Relaxed structures: Sc5As4S

Films of Sc5As4S were cut with (100) or (110) faces. Each has the bulk's composition, and bare surfaces. Indices refer to the conventional cell of the ordered crystal (I4/m). On the cubic axes of the simpler crystal in which S and As aren't told apart, (100) is of the type {310} and (110) is of the type {210}. The in-plane lattice was held at the bulk's, and all atoms relaxed.

The (100) surface of Sc5As4S (I4/m), 8.5 Å film, relaxed in r2SCAN:
20
Lattice="8.5739 0 0 0 5.4309 0 0 0 20.6673" pbc="T T F"
As 0.756 0 6.322
Sc 0.599 2.715 6.63
As 6.671 2.715 7.192
Sc 6.843 0 7.428
S 4.321 0 8.251
Sc 4.33 2.715 8.366
Sc 1.742 0 8.898
As 1.738 2.715 9.022
As 7.729 0 9.868
Sc 7.699 2.715 9.894
Sc 5.162 0 10.773
As 5.132 2.715 10.799
As 2.549 0 11.645
Sc 2.545 2.715 11.77
Sc 8.531 0 12.301
S 8.54 2.715 12.417
Sc 6.018 2.715 13.24
As 6.19 0 13.475
Sc 3.688 0 14.037
As 3.531 2.715 14.345

The (100) surface of Sc5As4S (I4/m), 8.5 Å film, relaxed in PBEsol:
20
Lattice="8.4711 0 0 0 5.3692 0 0 0 20.6673" pbc="T T F"
As 0.762 0 6.364
Sc 0.617 2.685 6.673
As 6.603 2.685 7.225
Sc 6.753 0 7.463
S 4.271 0 8.259
Sc 4.273 2.685 8.37
Sc 1.732 0 8.926
As 1.714 2.685 9.057
As 7.642 0 9.878
Sc 7.604 2.685 9.907
Sc 5.102 0 10.76
As 5.064 2.685 10.79
As 2.521 0 11.61
Sc 2.504 2.685 11.741
Sc 8.433 0 12.297
S 8.436 2.685 12.408
Sc 5.953 2.685 13.204
As 6.103 0 13.443
Sc 3.619 0 13.994
As 3.473 2.685 14.303

The (110) surface of Sc5As4S (I4/m), 12.0 Å film, relaxed in r2SCAN:
20
Lattice="6.643 -0.0028 0 -2.2179 4.9574 0 0 0 23.7717" pbc="T T F"
As 0.034 2.99 6.327
Sc 1.226 0.549 6.68
As 3.376 1.51 7.583
Sc 2.088 3.909 7.776
Sc -1.097 2.484 8.782
S 4.402 4.944 8.818
Sc 2.217 0.992 10.099
As 1.079 3.458 10.108
As 4.439 1.986 11.247
Sc 3.34 4.469 11.276
As 1.095 0.49 12.525
Sc -0.024 2.964 12.496
Sc 3.317 1.484 13.673
As 2.237 3.976 13.664
S -1.086 2.489 14.953
Sc 4.413 4.949 14.989
Sc 1.228 3.524 15.996
As 2.158 0.966 16.189
Sc 4.308 1.927 17.092
As 3.282 4.443 17.445

The (110) surface of Sc5As4S (I4/m), 12.0 Å film, relaxed in PBEsol:
20
Lattice="6.564 -0.0043 0 -2.1927 4.9011 0 0 0 23.7717" pbc="T T F"
As 0.019 2.95 6.385
Sc 1.191 0.533 6.742
As 3.343 1.495 7.611
Sc 2.076 3.87 7.826
Sc -1.081 2.457 8.832
S 4.345 4.885 8.867
Sc 2.175 0.973 10.106
As 1.067 3.418 10.136
As 4.378 1.959 11.254
Sc 3.305 4.42 11.271
As 1.09 0.488 12.517
Sc -0.03 2.927 12.501
As 2.208 3.929 13.636
Sc 3.293 1.473 13.665
S -1.07 2.462 14.905
Sc 4.356 4.89 14.94
Sc 1.199 3.478 15.946
As 2.125 0.951 16.161
Sc 4.277 1.914 17.03
As 3.256 4.398 17.387
